Relaxed point defects in TeInTlO6 (P321)

Each is one defect in a periodic cell, named by the atoms that it adds and removes. Nearby atoms may have rearranged, and its site needn't be the most stable one. Unless it was free, the lattice is the bulk crystal's, which may come from another functional.

One interstitial Te atom (In9O54Te10Tl9, charge +6), loosely relaxed in r2SCAN:
82
Lattice="9.0495 0 -4.9002 -4.5248 7.8371 -4.9002 4.5248 7.8371 4.9002" pbc="T T T"
Tl 2.027 7.868 -7.422
Tl 5.881 5.559 -7.295
Tl 5.846 9.954 -7.273
O 1.389 9.673 -6.323
O 7.592 4.624 -6.177
O 5.968 7.412 -6.156
O 0.244 6.889 -6.125
O 5.788 12.294 -6.054
O 3.164 6.89 -5.934
O 4.273 9.509 -5.886
In 7.29 2.905 -4.961
Te 4.54 7.821 -4.951
In 7.918 7.909 -4.961
In 2.932 4.879 -4.835
In -1.168 7.939 -4.835
In 2.536 10.394 -4.797
In 7.83 12.675 -4.798
Te 4.524 13.063 -4.822
O 4.469 6.157 -4.026
O -3.044 8.63 -4.028
O 7.82 1.049 -3.891
O 6.046 8.375 -3.89
O 3.095 3.092 -3.679
O 3.352 8.737 -3.732
O 0.298 8.973 -3.678
O 8.854 14.211 -3.731
O 7.499 11.003 -3.62
O 1.25 11.515 -3.621
O 4.3 11.613 -3.552
O 5.851 3.595 -3.515
O 8.97 3.556 -3.547
O 1.462 5.866 -3.508
O 7.645 6.125 -3.548
O -1.288 6.172 -3.508
O 9.234 8.808 -3.512
O 5.888 13.592 -3.55
Te 9.049 5.223 -2.78
Te 4.542 2.585 -2.514
Tl 5.798 9.982 -2.523
Te 9.014 10.45 -2.514
Te 0.014 10.48 -2.514
Tl 1.22 13.499 -2.523
Tl 1.294 2.314 -2.396
Te -0.001 5.225 -2.421
Tl 5.698 5.633 -2.373
Tl 1.872 7.802 -2.394
Tl 11.075 7.923 -2.371
Te 4.523 13.062 -1.953
O 3.218 1.678 -1.448
O 4.415 4.141 -1.392
O -1.269 9.592 -1.39
O 7.679 9.639 -1.421
O 1.461 9.789 -1.45
O 10.427 9.784 -1.393
O -0.023 12.044 -1.424
O 8.892 12.05 -1.45
O 1.248 4.264 -1.277
O 0.207 6.787 -1.277
O 3.433 6.799 -1.257
O 7.749 4.517 -1.152
O 5.842 12.017 -1.227
O 2.959 12.443 -1.226
O 9.084 6.709 -1.146
O 12.25 6.782 -0.986
O 6.098 7.218 -0.986
O 4.385 9.488 -1.032
O 1.498 14.967 -1.031
In 2.889 4.861 -0.062
Te 4.501 7.83 -0.051
In 7.732 8.28 0.1
In 2.758 10.694 0.066
O 3.097 8.724 0.876
O 4.23 6.248 1.009
O 5.889 8.399 1.168
O 1.125 11.447 1.219
O 9.343 8.832 1.281
O 3.007 3.27 1.386
O 1.481 5.99 1.352
O 7.905 6.141 1.352
O 4.345 11.473 1.393
O 4.169 9.299 3.642
Te 4.528 7.859 4.849

One interstitial Te atom (In9O54Te10Tl9, charge +4), loosely relaxed in r2SCAN:
82
Lattice="9.0495 0 -4.9002 -4.5248 7.8371 -4.9002 4.5248 7.8371 4.9002" pbc="T T T"
Tl 1.97 7.858 -7.397
Tl 5.88 5.554 -7.308
Tl 5.777 10.071 -7.327
O 4.43 4.184 -6.297
O 7.602 4.568 -6.276
O 7.701 9.636 -6.271
O 1.369 9.667 -6.259
O 0.227 6.885 -6.073
O 5.954 7.392 -6.147
O 3.189 6.881 -5.953
O 4.258 9.503 -5.933
O 5.9 12.17 -5.742
In 7.284 2.856 -5.018
Te 4.532 7.84 -4.959
In 7.879 7.937 -5.018
In 2.947 4.899 -4.837
In -1.194 7.941 -4.838
In 2.56 10.472 -4.789
In 7.751 12.657 -4.791
Te 4.524 13.063 -4.837
O 4.448 6.202 -3.976
O -3.074 8.588 -3.977
O 7.775 0.988 -3.905
O 9.026 3.518 -3.898
O 7.58 6.097 -3.898
O 6.014 8.444 -3.904
O 3.305 8.753 -3.776
O 8.863 14.161 -3.775
O 4.802 1.052 -3.56
O 3.13 3.169 -3.621
O 1.45 5.904 -3.566
O -1.315 6.144 -3.564
O 0.21 8.961 -3.618
O 7.557 10.989 -3.563
O 10.228 11.377 -3.621
O 1.209 11.471 -3.563
O 5.918 3.585 -3.48
O 9.192 8.755 -3.48
O 4.333 11.628 -3.437
O 5.859 13.614 -3.436
O 3.377 13.943 -3.435
Te 9.047 5.224 -3.112
Te 4.56 2.619 -2.471
Te -0.001 5.225 -2.488
Tl 5.816 10.039 -2.499
Te 9.035 10.415 -2.473
Te -0.025 10.478 -2.472
Tl 1.258 13.453 -2.498
Tl 1.298 2.316 -2.408
Tl 5.832 5.635 -2.426
Tl 1.868 7.805 -2.407
Tl 11.009 7.806 -2.425
Te 4.523 13.063 -1.954
O 3.21 1.748 -1.394
O 4.491 4.187 -1.372
O 1.293 4.301 -1.377
O 0.155 6.806 -1.374
O 1.406 9.746 -1.396
O 7.683 9.657 -1.36
O 10.426 9.693 -1.372
O -0.006 12.028 -1.359
O 3.425 6.822 -1.248
O 5.847 12.035 -1.174
O 2.972 12.43 -1.173
O 4.364 9.471 -1.052
O 1.494 14.995 -1.051
O 12.263 6.773 -1.034
O 6.101 7.234 -1.032
O 7.586 4.482 -0.841
O 9.136 6.865 -0.838
In 2.933 4.882 -0.117
Te 4.523 7.828 -0.058
In 7.787 8.224 0.111
In 2.769 10.672 0.063
O 3.145 8.719 0.924
O 1.49 6.057 1.007
O 4.306 6.241 0.996
O 5.927 8.434 1.124
O 4.384 11.464 1.336
O 2.984 3.332 1.42
O 4.193 9.295 3.651
Te 4.515 7.842 4.841

One interstitial Te atom (In9O54Te10Tl9, charge +5, atomic moments summing to 0.9 μB), loosely relaxed in r2SCAN:
82
Lattice="9.0495 0 -4.9002 -4.5248 7.8371 -4.9002 4.5248 7.8371 4.9002" pbc="T T T"
Tl 1.993 7.853 -7.408
Tl 5.876 5.556 -7.309
Tl 5.826 10.007 -7.287
O 7.75 9.63 -6.27
O 1.374 9.66 -6.284
O 7.596 4.596 -6.217
O 0.234 6.881 -6.098
O 5.967 7.397 -6.143
O 3.18 6.887 -5.939
O 4.274 9.505 -5.918
O 5.878 12.235 -5.861
In 7.269 2.868 -4.998
Te 4.536 7.834 -4.952
In 7.897 7.945 -4.997
In 2.933 4.892 -4.84
In -1.182 7.932 -4.839
In 2.561 10.458 -4.812
In 7.764 12.663 -4.814
Te 4.523 13.064 -4.842
O 4.456 6.182 -3.994
O -3.061 8.606 -3.996
O 7.791 1.014 -3.895
O 6.03 8.418 -3.895
O 9.002 3.523 -3.761
O 7.599 6.115 -3.762
O 3.328 8.758 -3.761
O 8.847 14.179 -3.759
O 3.116 3.143 -3.642
O 0.239 8.962 -3.638
O 7.53 10.995 -3.596
O 1.227 11.491 -3.597
O 5.893 3.589 -3.486
O 1.456 5.886 -3.529
O -1.303 6.155 -3.528
O 9.208 8.775 -3.486
O 4.331 11.624 -3.49
O 5.863 13.615 -3.487
Te 9.048 5.224 -3.029
Te 4.55 2.592 -2.494
Tl 5.8 10.021 -2.511
Te 9.016 10.437 -2.495
Te 0.003 10.483 -2.495
Tl 1.252 13.476 -2.51
Tl 1.298 2.311 -2.408
Te 0 5.225 -2.448
Tl 5.754 5.625 -2.386
Tl 1.872 7.806 -2.409
Tl 11.04 7.879 -2.385
Te 4.523 13.063 -1.973
O 3.211 1.707 -1.423
O 4.461 4.149 -1.373
O 7.674 9.657 -1.386
O 10.408 9.738 -1.373
O 1.44 9.767 -1.424
O -0.002 12.037 -1.387
O 8.921 12.04 -1.424
O 1.271 4.281 -1.318
O 0.181 6.797 -1.317
O 3.422 6.808 -1.244
O 5.84 12.031 -1.2
O 2.971 12.438 -1.199
O 7.652 4.469 -0.961
O 9.091 6.817 -0.956
O 12.254 6.784 -1.018
O 6.095 7.22 -1.016
O 4.374 9.476 -1.037
O 1.492 14.983 -1.036
In 2.931 4.862 -0.097
Te 4.515 7.827 -0.051
In 7.774 8.233 0.088
In 2.77 10.686 0.061
O 3.124 8.722 0.907
O 4.275 6.241 1.005
O 1.495 6.034 1.14
O 5.919 8.411 1.14
O 9.336 8.863 1.307
O 1.163 11.402 1.258
O 2.992 3.308 1.413
O 7.898 6.11 1.413
O 4.367 11.468 1.373
O 4.182 9.303 3.655
Te 4.518 7.848 4.849

One interstitial In atom (In10O54Te9Tl9, charge +3), loosely relaxed in r2SCAN:
82
Lattice="9.0495 0 -4.9002 -4.5248 7.8371 -4.9002 4.5248 7.8371 4.9002" pbc="T T T"
Tl 5.691 10.13 -7.838
Tl 5.876 5.611 -7.355
Tl 1.927 7.812 -7.431
O 4.404 4.213 -6.312
O 0.238 6.746 -6.266
O 1.435 9.715 -6.321
O 7.591 4.632 -6.218
O 7.543 9.619 -6.232
O 5.885 12.118 -6.222
O 3.298 6.867 -6.01
O 4.461 9.497 -5.956
O 6.02 7.177 -5.837
In -1.08 7.787 -4.958
In 7.314 2.935 -4.95
In 2.871 4.956 -4.868
In 7.916 7.735 -4.899
Te 4.492 7.819 -4.887
In 6.032 10.507 -4.87
In 2.685 10.714 -4.898
In 7.508 13.002 -4.932
O 3.143 8.794 -3.947
O 7.883 1.029 -3.809
O 4.295 6.298 -3.778
O -2.949 8.315 -3.827
O 5.947 8.634 -3.81
O 8.881 14.162 -3.834
O 3.081 3.23 -3.62
O 5.794 3.572 -3.595
O -1.287 6.1 -3.555
O 9.171 8.924 -3.629
O 7.528 11.187 -3.565
O 5.983 13.699 -3.551
O 8.828 3.748 -3.528
O 1.439 5.927 -3.519
O 0.092 8.866 -3.515
O 4.512 11.346 -3.533
O 1.217 11.369 -3.541
O 7.701 6.19 -3.394
Tl 1.335 2.292 -2.492
Te 4.532 2.578 -2.521
Tl 10.875 7.849 -2.494
Te 9.068 10.498 -2.527
Te 0.013 5.217 -2.434
Tl 5.803 5.522 -2.386
Tl 1.879 7.869 -2.422
Te -0.084 10.448 -2.448
Te 4.572 12.996 -2.434
Tl 1.354 13.359 -2.439
Te 9.015 5.268 -2.347
Tl 5.893 9.982 -1.902
O 10.53 9.81 -1.484
O 3.237 1.653 -1.44
O 4.416 4.136 -1.368
O -0.167 12.054 -1.384
O 3.114 12.34 -1.369
O 1.266 4.266 -1.317
O 0.192 6.79 -1.314
O 7.857 9.535 -1.343
O 1.303 9.746 -1.315
O 5.833 12.095 -1.273
O 7.616 4.586 -1.229
O 9.29 6.793 -1.224
O 12.327 6.994 -1.096
O 5.96 7.272 -1.099
O 4.109 9.329 -1.097
O 1.507 15.054 -1.109
O -0.059 1.706 -0.951
O 3.187 6.832 -1.021
Te 0.062 0.041 -0.041
In 2.824 4.924 -0.03
Te 4.47 7.777 0.036
In 2.791 10.744 0.035
In 7.889 7.765 0.061
O 5.99 8.498 0.98
O 4.345 6.188 1.063
O 3.268 8.799 1.127
O 9.283 8.86 1.247
O 1.205 11.474 1.235
O 3.038 3.25 1.276
O 1.387 5.903 1.422
O 7.77 6.016 1.355
O 4.392 11.466 1.369

O in place of one Tl atom (In9O55Te9Tl8, charge +1, atomic moments summing to 1.7 μB), loosely relaxed in r2SCAN:
81
Lattice="9.0495 0 -4.9002 -4.5248 7.8371 -4.9002 4.5248 7.8371 4.9002" pbc="T T T"
Tl 5.85 5.549 -7.39
Tl 1.879 7.815 -7.344
Tl 5.773 10.027 -7.229
O 7.724 9.504 -6.29
O 1.431 9.776 -6.289
O 7.584 4.609 -6.183
O 0.159 6.819 -6.233
O 5.761 12.05 -6.154
O 5.949 7.283 -6.044
O 3.164 6.884 -5.847
O 4.214 9.412 -5.624
In 7.362 2.906 -4.887
In 2.846 4.842 -4.95
In 7.933 7.806 -4.917
In -1.132 7.863 -4.867
In 2.739 10.823 -4.887
In 7.355 12.765 -4.908
Te 4.552 7.703 -4.835
O 4.428 6.053 -3.925
O -3.075 8.488 -3.852
O 7.756 0.95 -3.84
O 6.027 8.332 -3.789
O 8.803 14.092 -3.833
O 0.238 8.903 -3.657
O 3.05 3.192 -3.617
O 5.791 3.546 -3.59
O 1.39 5.815 -3.589
O 9.248 8.858 -3.592
O 7.604 11.05 -3.643
O 1.194 11.465 -3.623
O 7.774 6.083 -3.516
O -1.3 6.189 -3.452
O 4.314 11.463 -3.494
O 5.909 13.735 -3.537
O 8.917 3.577 -3.448
O 3.329 8.586 -3.371
Tl 5.859 10.141 -2.562
Te 4.518 2.603 -2.501
Tl 10.948 7.833 -2.476
Te -0.021 10.371 -2.544
Te 9.059 10.436 -2.507
Tl 1.225 13.444 -2.509
Tl 1.308 2.306 -2.438
Te 9.066 5.197 -2.395
Tl 5.872 5.548 -2.406
O 2.56 7.835 -2.446
Te 4.475 13.074 -2.413
Te 0.007 5.327 -2.313
O 3.34 7.098 -1.552
O 3.209 1.729 -1.384
O 4.369 4.203 -1.404
O 7.745 9.566 -1.4
O 10.493 9.77 -1.404
O -0.145 11.993 -1.426
O 8.921 12.036 -1.438
O 1.27 4.279 -1.284
O 7.583 4.629 -1.282
O 9.266 6.781 -1.305
O 1.401 9.876 -1.347
O 5.773 12.122 -1.344
O 3.022 12.5 -1.299
O 0.261 6.808 -1.222
O -0.232 1.577 -1.083
O 12.333 6.84 -1.121
O 6.025 7.312 -1.11
O 4.455 9.618 -0.987
O 1.475 15.019 -1.04
Te 4.564 7.97 -0.068
In 2.807 4.795 0.03
In 7.908 7.842 -0.013
In 2.87 10.838 -0.009
O 4.215 6.273 0.744
O 3.189 8.813 0.948
O 5.966 8.398 1.132
O 3.004 3.185 1.345
O 9.234 8.859 1.308
O 1.27 11.402 1.282
O 1.475 5.845 1.427
O 7.687 6.119 1.362
O 4.429 11.586 1.411
Te 4.516 7.833 4.892

O in place of one Tl atom (In9O55Te9Tl8, charge -1), loosely relaxed in r2SCAN:
81
Lattice="9.0495 0 -4.9002 -4.5248 7.8371 -4.9002 4.5248 7.8371 4.9002" pbc="T T T"
Tl 5.874 5.535 -7.354
Tl 1.895 7.804 -7.361
Tl 5.826 10.039 -7.214
O 1.414 9.751 -6.284
O 7.597 4.661 -6.166
O 0.159 6.835 -6.25
O 7.75 9.523 -6.237
O 5.956 7.313 -6.072
O 5.753 12.068 -6.139
O 3.168 6.907 -5.848
O 4.243 9.435 -5.661
Te 9.045 0.011 -4.895
In 7.392 2.943 -4.918
In 2.77 4.893 -4.898
In 7.964 7.771 -4.946
In 2.737 10.785 -4.868
In 7.379 12.776 -4.915
Te 4.564 7.72 -4.843
In -1.102 7.896 -4.837
O 4.495 6.04 -3.985
O -3.07 8.51 -3.851
O 7.759 0.975 -3.835
O 6.071 8.348 -3.822
O 8.806 14.114 -3.804
O 3.061 3.162 -3.648
O 5.807 3.524 -3.581
O 1.421 5.78 -3.579
O 0.255 8.912 -3.622
O 9.217 8.866 -3.564
O 7.572 11.065 -3.629
O 1.2 11.478 -3.638
O 5.903 13.741 -3.554
O 7.762 6.076 -3.501
O -1.304 6.182 -3.488
O -1.5 10.974 -3.544
O 4.309 11.473 -3.507
O 8.931 3.582 -3.444
O 3.448 8.628 -3.396
Tl 5.822 10.123 -2.561
Tl 1.268 2.309 -2.513
Te 4.511 2.583 -2.515
Tl 10.922 7.846 -2.46
O 2.646 7.873 -2.458
Te 0.045 10.378 -2.473
Te 9.021 10.454 -2.484
Tl 1.204 13.461 -2.503
Te 9.055 5.194 -2.386
Te 0.063 5.316 -2.401
Tl 5.848 5.535 -2.391
Te 4.47 13.081 -2.415
O 3.437 7.092 -1.595
O -0.212 12.091 -1.474
O 3.189 1.703 -1.422
O 4.353 4.176 -1.418
O 7.718 9.567 -1.383
O 10.479 9.794 -1.399
O 8.87 12.049 -1.412
O 5.766 12.124 -1.373
O 1.262 4.232 -1.282
O 7.576 4.605 -1.28
O 0.269 6.784 -1.253
O 9.246 6.781 -1.294
O 1.432 9.93 -1.329
O 3.021 12.513 -1.309
O -0.221 1.58 -1.077
O 12.315 6.876 -1.097
O 6.042 7.302 -1.109
O 1.475 15.019 -1.013
O 4.51 9.637 -0.908
Te 4.527 7.932 -0.084
In 7.881 7.841 -0.006
In 2.806 10.816 -0.023
In 2.786 4.737 0.051
O 4.216 6.215 0.72
O 3.149 8.758 0.934
O 5.928 8.328 1.155
O 9.241 8.845 1.286
O 1.213 11.422 1.301
O 1.467 5.844 1.44
O 7.682 6.122 1.356
O 4.289 11.479 1.46

O in place of one Tl atom (In9O55Te9Tl8, charge +2, atomic moments summing to 0.8 μB), loosely relaxed in r2SCAN:
81
Lattice="9.0495 0 -4.9002 -4.5248 7.8371 -4.9002 4.5248 7.8371 4.9002" pbc="T T T"
Tl 5.835 5.553 -7.416
Tl 1.881 7.817 -7.335
Tl 5.794 10.025 -7.246
O 7.752 9.496 -6.265
O 7.572 4.623 -6.177
O 0.155 6.815 -6.235
O 1.396 9.753 -6.213
O 5.776 12.041 -6.173
O 5.984 7.263 -6.043
O 3.181 6.876 -5.851
O 4.231 9.399 -5.629
In 2.873 4.812 -4.97
In 7.348 2.913 -4.882
Te 4.581 7.688 -4.856
In -1.217 7.796 -4.939
In 7.949 7.787 -4.898
In 2.776 10.836 -4.894
In 7.335 12.788 -4.896
O 4.41 6.065 -3.901
O -3.079 8.477 -3.853
O 7.748 0.971 -3.822
O 6.025 8.322 -3.783
O 8.78 14.113 -3.824
O 3.051 3.196 -3.59
O 1.356 5.811 -3.647
O 0.205 8.864 -3.612
O 9.256 8.857 -3.593
O 7.612 11.057 -3.644
O 1.201 11.399 -3.608
O 5.798 3.53 -3.546
O 8.933 3.573 -3.466
O 7.779 6.068 -3.533
O -1.313 6.17 -3.485
O -1.443 10.963 -3.53
O 4.327 11.459 -3.498
O 5.896 13.746 -3.534
O 3.286 8.588 -3.397
Tl 5.878 10.144 -2.56
Te 4.51 2.598 -2.467
Tl 10.949 7.837 -2.485
O 2.53 7.862 -2.465
Te 9.069 10.436 -2.509
Tl 1.231 13.463 -2.538
Tl 1.299 2.318 -2.432
Te 9.076 5.189 -2.409
Tl 5.879 5.542 -2.402
Te 0.028 10.446 -2.387
Te 4.473 13.068 -2.413
Te -0.022 5.313 -2.321
O 3.278 7.14 -1.567
O 4.369 4.204 -1.381
O 7.754 9.571 -1.396
O 10.495 9.769 -1.4
O 8.938 12.034 -1.432
O -0.148 12.096 -1.403
O 3.192 1.73 -1.344
O 1.277 4.317 -1.3
O 7.592 4.625 -1.295
O 9.27 6.774 -1.321
O 0.239 6.87 -1.334
O 1.443 9.812 -1.345
O 5.772 12.12 -1.34
O 3.008 12.505 -1.315
O -0.232 1.603 -1.069
O 12.307 6.866 -1.109
O 6.024 7.315 -1.119
O 1.433 15.033 -1.06
O 4.456 9.607 -1.005
Te 4.595 7.985 -0.052
In 7.929 7.846 -0.021
Te 13.538 7.85 -0.004
In 2.836 10.82 -0.041
In 2.815 4.748 0.06
O 4.217 6.275 0.716
O 3.216 8.812 0.956
O 6 8.413 1.131
O 7.685 6.114 1.349
O 9.23 8.858 1.339
O 1.273 11.405 1.286
O 1.478 5.84 1.402
O 4.426 11.598 1.39

O in place of one Te atom (In9O55Te8Tl9, charge +2, atomic moments summing to 1.7 μB), loosely relaxed in r2SCAN:
81
Lattice="9.0495 0 -4.9002 -4.5248 7.8371 -4.9002 4.5248 7.8371 4.9002" pbc="T T T"
Tl 5.694 10.364 -7.399
Tl 5.815 5.514 -7.329
Tl 1.924 7.831 -7.344
O 1.409 9.729 -6.29
O 7.599 9.765 -6.333
O 7.561 4.633 -6.193
O 0.174 6.816 -6.204
O 5.815 12.492 -6.088
O 3.304 6.862 -5.959
O 6.059 7.22 -5.989
O 4.408 9.474 -5.894
In 7.874 8.093 -5.123
In 7.24 2.865 -5.032
In 2.835 4.922 -4.911
Te 4.595 7.816 -4.909
In -1.179 7.883 -4.901
In 2.789 10.648 -4.78
In 7.516 12.828 -4.746
O 9.008 3.853 -3.851
O 4.452 6.172 -3.908
O -3.062 8.632 -3.858
O 7.782 1.08 -3.819
O 6.085 8.37 -3.807
O 3.29 8.739 -3.828
O 8.886 14.195 -3.789
O 9.034 5.235 -3.655
O 3.072 3.208 -3.642
O 5.808 3.576 -3.623
O 9.16 8.717 -3.572
O 0.14 8.933 -3.575
O 7.577 10.998 -3.636
O 1.214 11.463 -3.602
O 1.41 5.942 -3.526
O -1.35 6.169 -3.506
O 4.384 11.49 -3.519
O 5.99 13.721 -3.441
Tl 1.297 2.315 -2.476
Te 4.531 2.587 -2.528
Tl 10.926 7.686 -2.504
Tl 5.809 10.102 -2.46
Te 9.012 10.368 -2.511
Te -0.061 10.539 -2.517
Te -0.04 5.253 -2.443
Tl 5.846 5.535 -2.402
Tl 1.842 7.872 -2.436
Te 4.507 13.065 -2.382
Tl 1.282 13.476 -2.44
O 7.36 4.183 -1.502
O 3.203 1.71 -1.444
O 4.409 4.155 -1.432
O 1.245 4.304 -1.369
O 7.699 9.488 -1.402
O 10.427 9.643 -1.443
O 1.321 9.791 -1.374
O 8.9 11.962 -1.414
O -0.164 12.113 -1.401
O 0.155 6.821 -1.281
O 5.764 12.08 -1.283
O 3.019 12.444 -1.32
O 3.292 6.825 -1.177
O -0.236 1.644 -1.099
O 9.185 5.421 -1.105
O 4.282 9.406 -1.073
O 9.449 6.803 -1.016
O 12.32 6.918 -1.018
O 6.032 7.166 -1.022
O 1.48 15.114 -1.038
In 2.886 4.871 -0.15
Te 0.013 0.104 0.013
Te 4.469 7.809 -0.027
In 2.807 10.75 -0.023
In 7.822 7.906 0.105
O 4.219 6.231 1.045
O 3.117 8.731 0.978
O 5.906 8.442 1.071
O 1.286 5.697 1.216
O 2.998 3.32 1.287
O 9.288 8.882 1.257
O 1.213 11.339 1.286
O 7.737 6.12 1.368
O 4.331 11.494 1.381

O in place of one Te atom (In9O55Te8Tl9, charge +4), loosely relaxed in r2SCAN:
81
Lattice="9.0495 0 -4.9002 -4.5248 7.8371 -4.9002 4.5248 7.8371 4.9002" pbc="T T T"
Tl 1.951 7.79 -7.456
Tl 5.844 5.498 -7.36
Tl 5.862 10.017 -7.387
O 7.744 9.649 -6.309
O 1.513 9.721 -6.33
O 0.266 6.781 -6.223
O 7.575 4.601 -6.126
O 6.024 7.337 -6.144
O 3.263 6.902 -5.992
O 4.437 9.559 -5.884
In 7.179 2.801 -5.09
In 7.903 7.974 -5.073
Te 4.587 7.81 -4.968
In 2.818 4.894 -4.939
In -1.107 7.806 -4.948
In 2.779 10.588 -4.796
In 7.543 12.769 -4.795
O 4.441 6.137 -4.027
O -2.99 8.599 -4.036
O 7.905 1.13 -3.798
O 6.085 8.282 -3.83
O 3.367 8.736 -3.814
O 8.864 14.193 -3.811
O 7.55 10.956 -3.684
O 1.231 11.443 -3.655
O 3.148 3.21 -3.621
O 5.958 3.608 -3.553
O 0.225 8.862 -3.602
O 4.385 11.485 -3.57
O 5.952 13.706 -3.603
O 8.045 6.026 -3.517
O -1.292 6.133 -3.457
O 9.191 8.699 -3.54
O 8.765 5.008 -3.373
O 1.467 5.844 -3.443
O 10.606 5.299 -2.932
Te 4.626 2.594 -2.534
Tl 1.879 7.823 -2.455
Tl 10.918 7.751 -2.459
Tl 5.752 10.051 -2.512
Te 8.976 10.377 -2.523
Te 0.016 10.473 -2.536
Tl 1.321 13.433 -2.526
Tl 1.371 2.312 -2.408
Te 0.002 5.201 -2.364
Tl 5.756 5.672 -2.447
Te 4.535 13.051 -2.417
O 10.773 4.513 -1.893
O 3.297 1.671 -1.473
O 4.521 4.153 -1.417
O 7.657 9.503 -1.418
O 10.35 9.629 -1.41
O 1.426 9.784 -1.428
O 8.898 11.974 -1.441
O -0.133 12.072 -1.444
O 5.809 12.071 -1.359
O 8.625 6.559 -1.343
O 3.063 12.451 -1.331
O -0.314 1.552 -1.207
O 1.233 4.236 -1.176
O 0.224 6.752 -1.207
O 3.286 6.781 -1.167
O 8.618 5.253 -1.13
O 1.44 15.021 -1.076
O 12.146 6.901 -0.954
O 5.954 7.201 -0.966
O 4.294 9.425 -1.038
O 7.361 4.773 -0.946
Te 0.001 0.06 -0.053
In 2.991 4.792 -0.126
Te 4.409 7.82 0
In 2.834 10.777 -0.02
In 7.711 8.024 0.179
O 3.035 8.743 0.942
O 4.131 6.241 1.106
O 3.07 3.136 1.207
O 5.834 8.427 1.153
O 9.353 8.899 1.204
O 1.213 11.327 1.289
O 7.76 6.2 1.414
O 4.382 11.456 1.449

O in place of one Te atom (In9O55Te8Tl9, charge -2, atomic moments summing to 1.7 μB), loosely relaxed in r2SCAN:
81
Lattice="9.0495 0 -4.9002 -4.5248 7.8371 -4.9002 4.5248 7.8371 4.9002" pbc="T T T"
Tl 5.654 9.865 -7.731
Tl 5.916 5.834 -7.576
Tl 2.021 7.874 -7.544
O 7.553 4.671 -6.251
O 7.712 9.525 -6.322
O 5.739 11.986 -6.28
O 0.266 6.837 -6.249
O 3.23 6.923 -5.967
O 4.391 9.454 -5.944
O 6.008 7.114 -5.836
In 7.198 12.535 -4.956
O 8.753 14.896 -4.988
In 7.333 3.059 -4.903
In 2.873 4.894 -4.901
In -1.128 7.788 -4.895
Te 4.516 7.862 -4.894
In 7.934 7.897 -4.913
In 2.832 10.781 -4.92
O 8.554 13.995 -3.907
O 4.263 6.294 -3.803
O 5.998 8.452 -3.813
O 3.241 8.849 -3.843
O 7.866 1.333 -3.739
O 5.714 3.675 -3.655
O -1.163 5.927 -3.658
O 3.02 3.233 -3.556
O 8.988 3.778 -3.609
O -2.797 8.042 -3.628
O 0.256 8.865 -3.634
O 7.534 10.977 -3.649
O 1.265 11.407 -3.562
O 5.942 13.731 -3.56
O 1.498 5.824 -3.467
O 7.814 6.217 -3.482
O 9.273 8.915 -3.535
O 4.41 11.507 -3.531
Te 4.499 2.667 -2.508
Tl 5.859 5.61 -2.475
Tl 1.904 7.817 -2.452
Te -0.018 10.406 -2.496
Te 9.021 10.532 -2.515
Te 0.052 5.113 -2.397
Te 9.125 5.279 -2.408
Tl 5.791 10.098 -2.414
Te 4.521 13.104 -2.416
Tl 1.285 13.41 -2.311
Tl 11.061 8.004 -2.198
Tl 1.203 1.972 -2.087
O 5.99 1.99 -1.466
O 8.865 12.189 -1.546
O 4.426 4.232 -1.372
O 7.616 4.634 -1.356
O 0.189 6.763 -1.35
O 7.715 9.638 -1.37
O 1.417 9.743 -1.364
O -0.149 11.97 -1.377
O 3.258 1.754 -1.34
O 10.362 9.893 -1.315
O 5.796 12.125 -1.327
O 3.094 12.418 -1.297
O 1.692 15.223 -1.293
O 1.276 4.202 -1.218
O 9.313 6.828 -1.223
O -0.651 1.582 -1.124
O 12.406 6.553 -1.094
O 6.012 7.262 -1.071
O 4.248 9.403 -1.066
O 3.254 6.847 -1.045
In 2.86 4.929 0.039
Te 4.519 7.83 0.016
In 7.87 7.884 0.014
In 2.861 10.753 0.049
O 4.397 6.228 1.042
O 5.979 8.556 1.012
O 3.202 8.759 1.054
O 3.054 3.201 1.283
O 9.232 8.906 1.299
O 1.26 11.478 1.278
O 7.729 6.131 1.377
O 1.555 6.009 1.501
O 4.462 11.324 1.478
